Relaxed structures from a DFT study of these cases:
- a 2-atom Pt cluster on bare WC(0001), ending in W
- a single Pt adatom on bare WC(0001), ending in W
- a 3-atom Pt cluster on bare WC(0001), ending in W
- a 4-atom Pt cluster on bare WC(0001), ending in W
- a 5-atom Pt cluster on bare WC(0001), ending in W
- a 6-atom Pt cluster on bare WC(0001), ending in W

They can include metastable forms and reference structures, such as a clean host or a free molecule. Learned potentials proposed many of the starting structures, and made any amorphous part.

A slab (C36Pt5W48), relaxed in r2SCAN+rVV10 with the first 36 atoms held:
89
Lattice="10.0706 0 0 -5.0353 8.7213 0 0 0 27" pbc="T T F"
W 0 0 2
W 5.035 0 2
W 2.518 1.454 2
W 7.553 1.454 2
W 0 2.907 2
W 5.035 2.907 2
W -2.518 4.361 2
W 2.518 4.361 2
W 0 5.814 2
W 5.035 5.814 2
W -2.518 7.268 2
W 2.518 7.268 2
C 1.678 0 3.416
C 6.714 0 3.416
C -0.839 1.454 3.416
C 4.196 1.454 3.416
C 1.678 2.907 3.416
C 6.714 2.907 3.416
C -0.839 4.361 3.416
C 4.196 4.361 3.416
C -3.357 5.814 3.416
C 1.678 5.814 3.416
C -0.839 7.268 3.416
C 4.196 7.268 3.416
W 0 0 4.833
W 5.035 0 4.833
W 2.518 1.454 4.833
W 7.553 1.454 4.833
W 0 2.907 4.833
W 5.035 2.907 4.833
W -2.518 4.361 4.833
W 2.518 4.361 4.833
W 0 5.814 4.833
W 5.035 5.814 4.833
W -2.518 7.268 4.833
W 2.518 7.268 4.833
C 1.678 0.002 6.249
C -0.84 1.454 6.249
C 6.712 2.905 6.249
C -0.838 4.361 6.247
C -3.358 5.816 6.247
C -0.839 7.268 6.248
C 6.714 0 6.256
C 4.197 1.453 6.256
C 1.681 2.908 6.25
C 4.196 4.361 6.252
C 1.68 5.813 6.257
C 4.195 7.268 6.256
W 0 0.002 7.668
W 5.034 -0.001 7.675
W 2.518 1.453 7.666
W 7.553 1.455 7.673
W 0 2.906 7.66
W 5.035 2.91 7.671
W -2.517 4.361 7.653
W 2.52 4.359 7.678
W -0.002 5.813 7.665
W 5.034 5.815 7.669
W -2.517 7.269 7.662
W 2.518 7.268 7.678
C 1.677 0.001 9.08
C 6.711 0.006 9.112
C -0.84 1.46 9.087
C 4.194 1.456 9.119
C 1.675 2.902 9.085
C 6.719 2.909 9.082
C -0.841 4.359 9.076
C 4.199 4.368 9.095
C -3.352 5.818 9.077
C 1.669 5.799 9.12
C -0.85 7.258 9.081
C 4.205 7.27 9.111
W -0.013 2.899 10.44
W -2.513 4.36 10.423
W -2.519 7.257 10.446
W 0.052 0.029 10.477
W 2.482 1.458 10.476
W 7.569 1.51 10.493
W 5.058 2.97 10.48
W 2.494 4.31 10.504
W -0.053 5.779 10.478
W 5.098 5.806 10.482
W 2.509 7.276 10.48
W -0.028 8.697 10.489
Pt 4.25 1.527 12.385
Pt 1.655 5.785 12.422
Pt 4.2 7.292 12.411
Pt 6.692 0.034 12.477
Pt 2.518 7.25 14.387

A slab (C36Pt5W48), relaxed in r2SCAN+rVV10 with the first 36 atoms held:
89
Lattice="10.0706 0 0 -5.0353 8.7213 0 0 0 27" pbc="T T F"
W 0 0 2
W 5.035 0 2
W 2.518 1.454 2
W 7.553 1.454 2
W 0 2.907 2
W 5.035 2.907 2
W -2.518 4.361 2
W 2.518 4.361 2
W 0 5.814 2
W 5.035 5.814 2
W -2.518 7.268 2
W 2.518 7.268 2
C 1.678 0 3.416
C 6.714 0 3.416
C -0.839 1.454 3.416
C 4.196 1.454 3.416
C 1.678 2.907 3.416
C 6.714 2.907 3.416
C -0.839 4.361 3.416
C 4.196 4.361 3.416
C -3.357 5.814 3.416
C 1.678 5.814 3.416
C -0.839 7.268 3.416
C 4.196 7.268 3.416
W 0 0 4.833
W 5.035 0 4.833
W 2.518 1.454 4.833
W 7.553 1.454 4.833
W 0 2.907 4.833
W 5.035 2.907 4.833
W -2.518 4.361 4.833
W 2.518 4.361 4.833
W 0 5.814 4.833
W 5.035 5.814 4.833
W -2.518 7.268 4.833
W 2.518 7.268 4.833
C 1.679 0.002 6.246
C 9.229 1.454 6.248
C 1.679 2.908 6.248
C -0.841 4.361 6.246
C -3.358 5.814 6.248
C 1.681 5.815 6.249
C -0.838 7.27 6.248
C 4.195 7.266 6.249
C 6.714 0 6.257
C 4.198 1.455 6.257
C 6.712 2.906 6.257
C 4.197 4.359 6.256
W -0.001 0 7.657
W 5.036 -0.001 7.679
W 2.516 1.455 7.668
W 7.553 1.452 7.679
W 0.003 2.908 7.659
W 5.036 2.905 7.686
W -2.518 4.363 7.668
W 2.516 4.361 7.67
W 0.001 5.815 7.657
W 5.036 5.816 7.67
W -2.52 7.266 7.659
W 2.518 7.268 7.674
C 4.185 1.445 9.121
C -0.825 1.455 9.072
C 1.673 2.909 9.083
C 6.726 2.912 9.121
C -0.835 4.366 9.075
C 4.188 4.374 9.117
C -3.356 5.82 9.083
C 1.675 5.812 9.081
C -0.847 7.256 9.072
C 4.2 7.269 9.081
C -3.363 8.72 9.075
C 1.685 8.71 9.133
W 0.014 2.911 10.439
W -0.007 5.798 10.436
W -2.528 7.258 10.438
W -5.018 8.719 10.436
W 2.46 1.424 10.48
W 7.652 1.472 10.498
W 5.017 2.938 10.494
W -2.464 4.396 10.48
W 2.461 4.394 10.487
W 5.035 5.88 10.487
W 2.532 7.242 10.491
W -0.066 8.645 10.498
Pt 6.7 0.024 12.405
Pt 4.133 1.445 12.429
Pt 6.753 2.957 12.429
Pt 4.16 4.423 12.424
Pt 5.032 2.913 14.36

A slab (C36Pt5W48), relaxed in RPBE with the first 36 atoms held:
89
Lattice="10.0706 0 0 -5.0353 8.7213 0 0 0 27" pbc="T T F"
W 0 0 2
W 5.035 0 2
W 2.518 1.454 2
W 7.553 1.454 2
W 0 2.907 2
W 5.035 2.907 2
W -2.518 4.361 2
W 2.518 4.361 2
W 0 5.814 2
W 5.035 5.814 2
W -2.518 7.268 2
W 2.518 7.268 2
C 1.678 0 3.416
C 6.714 0 3.416
C -0.839 1.454 3.416
C 4.196 1.454 3.416
C 1.678 2.907 3.416
C 6.714 2.907 3.416
C -0.839 4.361 3.416
C 4.196 4.361 3.416
C -3.357 5.814 3.416
C 1.678 5.814 3.416
C -0.839 7.268 3.416
C 4.196 7.268 3.416
W 0 0 4.833
W 5.035 0 4.833
W 2.518 1.454 4.833
W 7.553 1.454 4.833
W 0 2.907 4.833
W 5.035 2.907 4.833
W -2.518 4.361 4.833
W 2.518 4.361 4.833
W 0 5.814 4.833
W 5.035 5.814 4.833
W -2.518 7.268 4.833
W 2.518 7.268 4.833
C 1.68 0 6.276
C 6.714 0 6.271
C 4.197 1.453 6.273
C 9.231 1.452 6.268
C 1.679 2.907 6.27
C 6.712 2.909 6.276
C -0.839 4.361 6.27
C 4.196 4.362 6.277
C -3.358 5.815 6.273
C 1.679 5.814 6.276
C -0.839 7.268 6.277
C 4.196 7.268 6.271
W 0.001 0.001 7.695
W 5.037 0.001 7.708
W 2.518 1.452 7.702
W 7.553 1.455 7.695
W -0.002 2.904 7.696
W 5.035 2.908 7.705
W 2.515 4.361 7.703
W 7.551 4.36 7.702
W 0.002 5.812 7.702
W 5.035 5.816 7.708
W -2.517 7.268 7.705
W 2.518 7.269 7.703
C 6.714 0 9.139
C 4.193 1.444 9.141
C 9.23 1.451 9.133
C 1.667 2.9 9.132
C -0.84 4.347 9.132
C 6.707 5.807 9.141
C 4.196 7.268 9.139
C 1.677 -0.001 9.169
C 6.714 2.906 9.169
C 4.193 4.366 9.168
C 1.677 5.813 9.165
C -0.833 7.268 9.168
W 10.033 0.007 10.526
W 7.578 1.425 10.526
W 2.514 1.485 10.544
W -0.009 2.892 10.514
W 4.998 2.876 10.546
W 2.488 4.327 10.544
W -2.489 4.373 10.544
W -0.014 5.772 10.544
W -2.526 7.22 10.546
W 2.552 7.327 10.543
W 5.072 0.033 10.558
W 5.046 5.862 10.558
Pt 6.655 2.995 12.509
Pt -3.251 8.714 12.509
Pt 4.155 4.453 12.569
Pt 1.71 5.869 12.561
Pt -0.739 7.279 12.57

A slab (C36Pt5W48), relaxed in PBEsol with the first 36 atoms held:
89
Lattice="10.0706 0 0 -5.0353 8.7213 0 0 0 27" pbc="T T F"
W 0 0 2
W 5.035 0 2
W 2.518 1.454 2
W 7.553 1.454 2
W 0 2.907 2
W 5.035 2.907 2
W -2.518 4.361 2
W 2.518 4.361 2
W 0 5.814 2
W 5.035 5.814 2
W -2.518 7.268 2
W 2.518 7.268 2
C 1.678 0 3.416
C 6.714 0 3.416
C -0.839 1.454 3.416
C 4.196 1.454 3.416
C 1.678 2.907 3.416
C 6.714 2.907 3.416
C -0.839 4.361 3.416
C 4.196 4.361 3.416
C -3.357 5.814 3.416
C 1.678 5.814 3.416
C -0.839 7.268 3.416
C 4.196 7.268 3.416
W 0 0 4.833
W 5.035 0 4.833
W 2.518 1.454 4.833
W 7.553 1.454 4.833
W 0 2.907 4.833
W 5.035 2.907 4.833
W -2.518 4.361 4.833
W 2.518 4.361 4.833
W 0 5.814 4.833
W 5.035 5.814 4.833
W -2.518 7.268 4.833
W 2.518 7.268 4.833
C 6.715 0.001 6.247
C 4.196 1.453 6.247
C 9.231 1.452 6.244
C 1.678 2.907 6.245
C -0.839 4.36 6.245
C -3.358 5.814 6.247
C 4.196 7.269 6.247
C 1.679 0 6.252
C 6.713 2.908 6.252
C 4.196 4.362 6.252
C 1.679 5.815 6.251
C -0.838 7.269 6.252
W 0 0.002 7.654
W 5.037 0.002 7.664
W 2.517 1.452 7.658
W 7.554 1.454 7.654
W -0.002 2.903 7.653
W 5.034 2.908 7.658
W 2.515 4.362 7.656
W 7.551 4.359 7.658
W 0.002 5.812 7.656
W 5.036 5.816 7.664
W -2.517 7.267 7.658
W 2.519 7.27 7.661
C 6.715 0.002 9.076
C 4.191 1.443 9.075
C 9.23 1.451 9.075
C 1.665 2.899 9.067
C 6.711 2.905 9.103
C -0.84 4.345 9.067
C 4.19 4.369 9.1
C 1.678 5.813 9.097
C 6.707 5.805 9.075
C -0.83 7.267 9.1
C 4.197 7.27 9.076
C -3.357 8.718 9.103
W 10.037 0.008 10.447
W 7.576 1.429 10.447
W -0.009 2.892 10.433
W 5.075 0.038 10.473
W 2.514 1.487 10.458
W 4.988 2.877 10.453
W 2.483 4.327 10.454
W -2.487 4.374 10.458
W -0.013 5.768 10.454
W 5.048 5.868 10.473
W -2.52 7.212 10.453
W 2.555 7.333 10.459
Pt 6.619 3.012 12.363
Pt 4.146 4.457 12.42
Pt 1.71 5.87 12.413
Pt -0.73 7.273 12.421
Pt -3.219 8.692 12.363

A slab (C36Pt5W48), relaxed in RPBE with the first 36 atoms held:
89
Lattice="10.0706 0 0 -5.0353 8.7213 0 0 0 27" pbc="T T F"
W 0 0 2
W 5.035 0 2
W 2.518 1.454 2
W 7.553 1.454 2
W 0 2.907 2
W 5.035 2.907 2
W -2.518 4.361 2
W 2.518 4.361 2
W 0 5.814 2
W 5.035 5.814 2
W -2.518 7.268 2
W 2.518 7.268 2
C 1.678 0 3.416
C 6.714 0 3.416
C -0.839 1.454 3.416
C 4.196 1.454 3.416
C 1.678 2.907 3.416
C 6.714 2.907 3.416
C -0.839 4.361 3.416
C 4.196 4.361 3.416
C -3.357 5.814 3.416
C 1.678 5.814 3.416
C -0.839 7.268 3.416
C 4.196 7.268 3.416
W 0 0 4.833
W 5.035 0 4.833
W 2.518 1.454 4.833
W 7.553 1.454 4.833
W 0 2.907 4.833
W 5.035 2.907 4.833
W -2.518 4.361 4.833
W 2.518 4.361 4.833
W 0 5.814 4.833
W 5.035 5.814 4.833
W -2.518 7.268 4.833
W 2.518 7.268 4.833
C 1.678 0.002 6.268
C -0.84 1.454 6.267
C 4.198 1.452 6.275
C 1.68 2.908 6.269
C 6.713 2.905 6.268
C -0.838 4.361 6.266
C 4.196 4.361 6.27
C -3.358 5.816 6.266
C 1.68 5.814 6.275
C -0.839 7.269 6.268
C 4.194 7.268 6.274
C 1.679 8.72 6.275
W 0 0.002 7.702
W 5.035 -0.001 7.711
W 2.518 1.453 7.7
W 7.553 1.454 7.707
W -0.001 2.906 7.694
W 5.035 2.91 7.705
W -2.517 4.361 7.687
W 2.519 4.36 7.711
W -0.001 5.814 7.701
W 5.034 5.815 7.703
W -2.517 7.269 7.697
W 2.517 7.267 7.716
C 1.676 0.001 9.132
C -0.841 1.459 9.138
C 1.677 2.904 9.137
C 6.718 2.906 9.133
C -0.84 4.36 9.127
C 4.198 4.367 9.144
C -3.354 5.818 9.129
C -0.847 7.262 9.136
C 6.712 0.004 9.171
C 4.196 1.454 9.171
C 1.672 5.801 9.174
C 4.202 7.27 9.166
W 0.047 0.031 10.543
W 2.484 1.457 10.539
W -0.012 2.901 10.505
W 5.055 2.965 10.545
W -2.515 4.36 10.487
W -0.053 5.782 10.544
W 5.091 5.801 10.546
W -2.519 7.257 10.511
W 7.571 1.507 10.558
W 2.502 4.313 10.568
W 2.512 7.271 10.562
W -0.027 8.702 10.565
Pt 4.231 1.544 12.507
Pt 1.641 5.757 12.542
Pt 4.229 7.294 12.532
Pt 6.702 0.033 12.598
Pt 2.535 7.226 14.554

A slab (C36Pt5W48), relaxed in PBEsol with the first 36 atoms held:
89
Lattice="10.0706 0 0 -5.0353 8.7213 0 0 0 27" pbc="T T F"
W 0 0 2
W 5.035 0 2
W 2.518 1.454 2
W 7.553 1.454 2
W 0 2.907 2
W 5.035 2.907 2
W -2.518 4.361 2
W 2.518 4.361 2
W 0 5.814 2
W 5.035 5.814 2
W -2.518 7.268 2
W 2.518 7.268 2
C 1.678 0 3.416
C 6.714 0 3.416
C -0.839 1.454 3.416
C 4.196 1.454 3.416
C 1.678 2.907 3.416
C 6.714 2.907 3.416
C -0.839 4.361 3.416
C 4.196 4.361 3.416
C -3.357 5.814 3.416
C 1.678 5.814 3.416
C -0.839 7.268 3.416
C 4.196 7.268 3.416
W 0 0 4.833
W 5.035 0 4.833
W 2.518 1.454 4.833
W 7.553 1.454 4.833
W 0 2.907 4.833
W 5.035 2.907 4.833
W -2.518 4.361 4.833
W 2.518 4.361 4.833
W 0 5.814 4.833
W 5.035 5.814 4.833
W -2.518 7.268 4.833
W 2.518 7.268 4.833
C 1.678 0.002 6.244
C 6.714 0 6.249
C -0.84 1.454 6.244
C 1.68 2.908 6.246
C 6.712 2.906 6.244
C -0.838 4.361 6.242
C 4.196 4.361 6.246
C -3.358 5.816 6.242
C 1.68 5.813 6.25
C -0.839 7.268 6.243
C 4.195 7.268 6.249
C 4.197 1.453 6.25
W -2.516 4.361 7.646
W 0.001 0.003 7.66
W 5.034 -0.001 7.664
W 2.517 1.453 7.658
W 7.553 1.456 7.663
W -0.001 2.905 7.653
W 5.035 2.911 7.662
W 2.519 4.359 7.668
W -0.002 5.812 7.657
W 5.035 5.815 7.66
W -2.517 7.269 7.655
W 2.518 7.268 7.667
C 1.678 0 9.071
C 6.711 0.008 9.095
C -0.841 1.458 9.078
C 4.194 1.456 9.104
C 1.676 2.902 9.075
C 6.718 2.908 9.07
C -0.841 4.357 9.066
C 4.197 4.37 9.084
C -3.352 5.818 9.067
C 1.668 5.796 9.101
C -0.849 7.257 9.07
C 4.207 7.271 9.094
W -0.012 2.899 10.423
W -2.515 4.36 10.407
W -2.519 7.255 10.428
W 0.047 0.027 10.46
W 2.487 1.457 10.459
W 7.566 1.508 10.474
W 5.057 2.967 10.459
W 2.496 4.315 10.483
W -0.048 5.78 10.459
W 5.092 5.808 10.464
W 2.511 7.272 10.453
W -0.025 8.699 10.468
Pt 4.264 1.518 12.361
Pt 1.662 5.801 12.399
Pt 4.183 7.298 12.392
Pt 6.697 0.012 12.453
Pt 2.519 7.244 14.375

A slab (C36Pt6W48), relaxed in r2SCAN+rVV10 with the first 36 atoms held:
90
Lattice="10.0706 0 0 -5.0353 8.7213 0 0 0 27" pbc="T T F"
W 0 0 2
W 5.035 0 2
W 2.518 1.454 2
W 7.553 1.454 2
W 0 2.907 2
W 5.035 2.907 2
W -2.518 4.361 2
W 2.518 4.361 2
W 0 5.814 2
W 5.035 5.814 2
W -2.518 7.268 2
W 2.518 7.268 2
C 1.678 0 3.416
C 6.714 0 3.416
C -0.839 1.454 3.416
C 4.196 1.454 3.416
C 1.678 2.907 3.416
C 6.714 2.907 3.416
C -0.839 4.361 3.416
C 4.196 4.361 3.416
C -3.357 5.814 3.416
C 1.678 5.814 3.416
C -0.839 7.268 3.416
C 4.196 7.268 3.416
W 0 0 4.833
W 5.035 0 4.833
W 2.518 1.454 4.833
W 7.553 1.454 4.833
W 0 2.907 4.833
W 5.035 2.907 4.833
W -2.518 4.361 4.833
W 2.518 4.361 4.833
W 0 5.814 4.833
W 5.035 5.814 4.833
W -2.518 7.268 4.833
W 2.518 7.268 4.833
C 6.713 -0.001 6.246
C -0.838 1.453 6.247
C 1.678 2.906 6.247
C 6.713 2.909 6.247
C 4.197 4.361 6.247
C 1.677 5.815 6.246
C 4.196 1.453 6.254
C -0.84 4.362 6.254
C -3.356 5.816 6.256
C -0.841 7.268 6.256
C 4.197 7.268 6.254
C -3.356 8.72 6.256
W 5.037 0.001 7.67
W 10.069 0.001 7.67
W 2.518 1.456 7.67
W 7.553 1.454 7.659
W -0.003 2.911 7.662
W 5.033 2.903 7.662
W -2.518 4.359 7.671
W 2.518 4.361 7.66
W 0.002 5.813 7.67
W 5.033 5.813 7.671
W -2.518 7.268 7.687
W 2.522 7.268 7.662
C 1.671 0.012 9.111
C 6.728 0.004 9.071
C 4.199 1.459 9.117
C 9.22 1.463 9.071
C 1.675 2.922 9.071
C 6.711 2.893 9.071
C -0.836 4.355 9.117
C 4.185 4.351 9.071
C 1.692 5.809 9.071
C 6.706 5.801 9.111
C -0.825 7.268 9.111
C 4.189 7.268 9.117
W 7.553 1.453 10.442
W 2.517 4.361 10.442
W -0.031 0.074 10.484
W 2.469 1.517 10.484
W 0.009 2.891 10.47
W 5.045 2.924 10.47
W 7.504 4.297 10.484
W 5.004 5.74 10.484
W 0.08 5.824 10.484
W -2.518 7.268 10.505
W 2.499 7.268 10.47
W 0.079 8.712 10.484
Pt 4.139 1.355 12.397
Pt -0.898 4.461 12.397
Pt 4.312 7.267 12.397
Pt -3.346 5.831 12.507
Pt -0.858 7.269 12.506
Pt -3.347 8.705 12.506

A slab (C36Pt6W48), relaxed in r2SCAN+rVV10 with the first 36 atoms held:
90
Lattice="10.0706 0 0 -5.0353 8.7213 0 0 0 27" pbc="T T F"
W 0 0 2
W 5.035 0 2
W 2.518 1.454 2
W 7.553 1.454 2
W 0 2.907 2
W 5.035 2.907 2
W -2.518 4.361 2
W 2.518 4.361 2
W 0 5.814 2
W 5.035 5.814 2
W -2.518 7.268 2
W 2.518 7.268 2
C 1.678 0 3.416
C 6.714 0 3.416
C -0.839 1.454 3.416
C 4.196 1.454 3.416
C 1.678 2.907 3.416
C 6.714 2.907 3.416
C -0.839 4.361 3.416
C 4.196 4.361 3.416
C -3.357 5.814 3.416
C 1.678 5.814 3.416
C -0.839 7.268 3.416
C 4.196 7.268 3.416
W 0 0 4.833
W 5.035 0 4.833
W 2.518 1.454 4.833
W 7.553 1.454 4.833
W 0 2.907 4.833
W 5.035 2.907 4.833
W -2.518 4.361 4.833
W 2.518 4.361 4.833
W 0 5.814 4.833
W 5.035 5.814 4.833
W -2.518 7.268 4.833
W 2.518 7.268 4.833
C 1.679 -0.001 6.246
C 9.229 1.452 6.245
C 1.68 2.907 6.245
C -0.841 4.362 6.245
C 1.679 5.815 6.246
C -0.841 7.27 6.248
C 4.195 7.266 6.249
C 6.713 0 6.255
C 4.198 1.456 6.256
C 6.712 2.907 6.256
C 4.198 4.359 6.256
C -3.358 5.814 6.255
W 2.516 1.453 7.664
W 7.554 1.452 7.673
W 0.006 2.907 7.651
W 5.037 2.907 7.687
W -2.517 4.362 7.673
W 2.516 4.361 7.664
W 0.001 5.816 7.659
W 5.035 5.816 7.676
W -2.52 7.265 7.67
W 2.516 7.271 7.67
W -5.035 8.72 7.659
W 0 8.72 7.676
C 4.181 1.442 9.113
C -0.819 1.452 9.065
C 1.677 2.907 9.07
C 6.733 2.907 9.12
C -0.819 4.363 9.065
C 4.181 4.372 9.113
C -3.353 5.82 9.122
C 1.672 5.815 9.078
C -0.846 7.258 9.075
C 4.19 7.278 9.075
C -3.363 8.72 9.078
C 1.682 8.716 9.122
W 0.014 0.01 10.442
W 0.028 2.907 10.424
W 0.014 5.804 10.442
W 2.459 1.431 10.475
W 7.648 1.469 10.485
W 5 2.908 10.495
W -2.422 4.345 10.485
W 2.459 4.383 10.475
W 4.968 5.88 10.495
W -2.513 7.28 10.488
W 2.522 7.255 10.488
W -0.068 8.655 10.495
Pt 6.681 0.063 12.401
Pt 4.134 1.458 12.448
Pt 4.133 4.357 12.449
Pt 6.68 5.751 12.401
Pt 6.732 2.907 12.47
Pt 5.023 2.908 14.421

A slab (C36Pt6W48), relaxed in RPBE with the first 36 atoms held:
90
Lattice="10.0706 0 0 -5.0353 8.7213 0 0 0 27" pbc="T T F"
W 0 0 2
W 5.035 0 2
W 2.518 1.454 2
W 7.553 1.454 2
W 0 2.907 2
W 5.035 2.907 2
W -2.518 4.361 2
W 2.518 4.361 2
W 0 5.814 2
W 5.035 5.814 2
W -2.518 7.268 2
W 2.518 7.268 2
C 1.678 0 3.416
C 6.714 0 3.416
C -0.839 1.454 3.416
C 4.196 1.454 3.416
C 1.678 2.907 3.416
C 6.714 2.907 3.416
C -0.839 4.361 3.416
C 4.196 4.361 3.416
C -3.357 5.814 3.416
C 1.678 5.814 3.416
C -0.839 7.268 3.416
C 4.196 7.268 3.416
W 0 0 4.833
W 5.035 0 4.833
W 2.518 1.454 4.833
W 7.553 1.454 4.833
W 0 2.907 4.833
W 5.035 2.907 4.833
W -2.518 4.361 4.833
W 2.518 4.361 4.833
W 0 5.814 4.833
W 5.035 5.814 4.833
W -2.518 7.268 4.833
W 2.518 7.268 4.833
C 6.712 -0.001 6.265
C -0.838 1.452 6.265
C 4.195 1.452 6.272
C 1.679 2.905 6.265
C 6.714 2.909 6.265
C -0.84 4.362 6.272
C 4.198 4.362 6.265
C -3.356 5.816 6.275
C 1.677 5.815 6.265
C -0.841 7.268 6.275
C 4.197 7.268 6.272
C -3.356 8.72 6.275
W 5.036 0.001 7.706
W 10.069 0 7.706
W 2.518 1.455 7.706
W 7.553 1.454 7.693
W -0.002 2.91 7.695
W 5.034 2.904 7.695
W -2.517 4.359 7.706
W 2.518 4.361 7.693
W 0.001 5.813 7.706
W 5.034 5.814 7.706
W -2.518 7.268 7.724
W 2.521 7.268 7.695
C 6.724 0.005 9.122
C 9.222 1.46 9.122
C 1.678 2.919 9.122
C 6.713 2.896 9.122
C 4.186 4.354 9.122
C 1.689 5.809 9.122
C 1.674 0.008 9.166
C 4.201 1.462 9.166
C -0.835 4.353 9.166
C 6.709 5.806 9.165
C -0.83 7.268 9.165
C 4.187 7.268 9.166
W 7.553 1.454 10.505
W 0.012 2.886 10.531
W 5.047 2.928 10.531
W 2.518 4.361 10.505
W 2.493 7.268 10.531
W -0.031 0.065 10.553
W 2.477 1.513 10.552
W 7.512 4.302 10.553
W 5.004 5.75 10.553
W 0.071 5.82 10.553
W -2.518 7.268 10.592
W 0.071 8.716 10.552
Pt 4.158 1.388 12.516
Pt -0.877 4.427 12.516
Pt 4.272 7.268 12.516
Pt 1.675 0.005 12.63
Pt 6.711 5.809 12.63
Pt -0.833 7.268 12.63

A slab (C36Pt6W48), relaxed in PBEsol with the first 36 atoms held:
90
Lattice="10.0706 0 0 -5.0353 8.7213 0 0 0 27" pbc="T T F"
W 0 0 2
W 5.035 0 2
W 2.518 1.454 2
W 7.553 1.454 2
W 0 2.907 2
W 5.035 2.907 2
W -2.518 4.361 2
W 2.518 4.361 2
W 0 5.814 2
W 5.035 5.814 2
W -2.518 7.268 2
W 2.518 7.268 2
C 1.678 0 3.416
C 6.714 0 3.416
C -0.839 1.454 3.416
C 4.196 1.454 3.416
C 1.678 2.907 3.416
C 6.714 2.907 3.416
C -0.839 4.361 3.416
C 4.196 4.361 3.416
C -3.357 5.814 3.416
C 1.678 5.814 3.416
C -0.839 7.268 3.416
C 4.196 7.268 3.416
W 0 0 4.833
W 5.035 0 4.833
W 2.518 1.454 4.833
W 7.553 1.454 4.833
W 0 2.907 4.833
W 5.035 2.907 4.833
W -2.518 4.361 4.833
W 2.518 4.361 4.833
W 0 5.814 4.833
W 5.035 5.814 4.833
W -2.518 7.268 4.833
W 2.518 7.268 4.833
C 6.713 -0.001 6.241
C -0.838 1.454 6.241
C 4.196 1.453 6.248
C 1.678 2.906 6.241
C 6.713 2.909 6.241
C -0.84 4.362 6.248
C 4.197 4.361 6.242
C -3.356 5.816 6.249
C 1.678 5.815 6.241
C -0.841 7.268 6.249
C 4.197 7.268 6.248
C -3.356 8.72 6.249
W -0.002 0.002 7.661
W 5.038 0.001 7.661
W 2.517 1.457 7.661
W 7.553 1.454 7.652
W -0.003 2.913 7.654
W 5.032 2.902 7.654
W 2.518 4.361 7.652
W 7.552 4.358 7.661
W 0.003 5.814 7.661
W 5.033 5.812 7.661
W -2.518 7.268 7.675
W 2.524 7.268 7.654
C 1.671 0.013 9.092
C 6.729 0.004 9.06
C 4.198 1.457 9.102
C 9.22 1.465 9.06
C 1.674 2.923 9.06
C 6.709 2.892 9.06
C 4.185 4.349 9.06
C -0.837 4.357 9.102
C 1.694 5.81 9.06
C 6.706 5.801 9.092
C -0.824 7.268 9.092
C 4.192 7.268 9.102
W 7.553 1.454 10.427
W 2.518 4.361 10.427
W -0.028 0.074 10.464
W 2.468 1.514 10.464
W 0.006 2.897 10.454
W 5.041 2.918 10.454
W 7.503 4.3 10.464
W 5.008 5.741 10.464
W 0.078 5.827 10.464
W -2.518 7.268 10.48
W 2.506 7.268 10.454
W 0.078 8.709 10.464
Pt 4.128 1.336 12.375
Pt -0.907 4.479 12.376
Pt 4.332 7.268 12.376
Pt -3.338 5.846 12.481
Pt -0.876 7.268 12.481
Pt -3.339 8.69 12.481

A slab (C36Pt6W48), relaxed in RPBE with the first 36 atoms held:
90
Lattice="10.0706 0 0 -5.0353 8.7213 0 0 0 27" pbc="T T F"
W 0 0 2
W 5.035 0 2
W 2.518 1.454 2
W 7.553 1.454 2
W 0 2.907 2
W 5.035 2.907 2
W -2.518 4.361 2
W 2.518 4.361 2
W 0 5.814 2
W 5.035 5.814 2
W -2.518 7.268 2
W 2.518 7.268 2
C 1.678 0 3.416
C 6.714 0 3.416
C -0.839 1.454 3.416
C 4.196 1.454 3.416
C 1.678 2.907 3.416
C 6.714 2.907 3.416
C -0.839 4.361 3.416
C 4.196 4.361 3.416
C -3.357 5.814 3.416
C 1.678 5.814 3.416
C -0.839 7.268 3.416
C 4.196 7.268 3.416
W 0 0 4.833
W 5.035 0 4.833
W 2.518 1.454 4.833
W 7.553 1.454 4.833
W 0 2.907 4.833
W 5.035 2.907 4.833
W -2.518 4.361 4.833
W 2.518 4.361 4.833
W 0 5.814 4.833
W 5.035 5.814 4.833
W -2.518 7.268 4.833
W 2.518 7.268 4.833
C 1.679 0 6.265
C 6.713 0.001 6.273
C 4.199 1.456 6.274
C 9.229 1.452 6.264
C 1.68 2.907 6.263
C 6.712 2.907 6.275
C -0.842 4.362 6.264
C 4.199 4.358 6.274
C -3.358 5.814 6.273
C 1.679 5.815 6.265
C -0.84 7.27 6.267
C 4.195 7.265 6.267
W 5.036 0 7.711
W 2.516 1.454 7.698
W 7.553 1.453 7.709
W 0.004 2.907 7.686
W 5.037 2.907 7.724
W -2.518 4.362 7.709
W 2.516 4.361 7.698
W 0 5.816 7.693
W 5.036 5.815 7.711
W -2.519 7.266 7.703
W 2.516 7.27 7.703
W -5.035 8.72 7.693
C 1.673 0.001 9.127
C -0.826 1.451 9.12
C 1.677 2.907 9.12
C -0.826 4.363 9.12
C 1.673 5.814 9.127
C -0.842 7.261 9.128
C 4.193 7.274 9.128
C 4.185 1.446 9.167
C 6.728 2.907 9.176
C 4.184 4.369 9.167
C -3.353 5.82 9.172
C 1.682 8.716 9.172
W 0.013 0.011 10.505
W 2.46 1.435 10.539
W 0.025 2.907 10.487
W 2.46 4.379 10.539
W 0.013 5.803 10.505
W 7.637 1.464 10.557
W 5.004 2.907 10.574
W -2.433 4.35 10.557
W 4.979 5.875 10.564
W 2.526 7.248 10.551
W -2.509 7.288 10.551
W -0.056 8.66 10.564
Pt 6.703 0.019 12.52
Pt 6.704 5.797 12.52
Pt 4.114 1.449 12.566
Pt 6.731 2.907 12.598
Pt 4.114 4.365 12.566
Pt 4.996 2.906 14.6
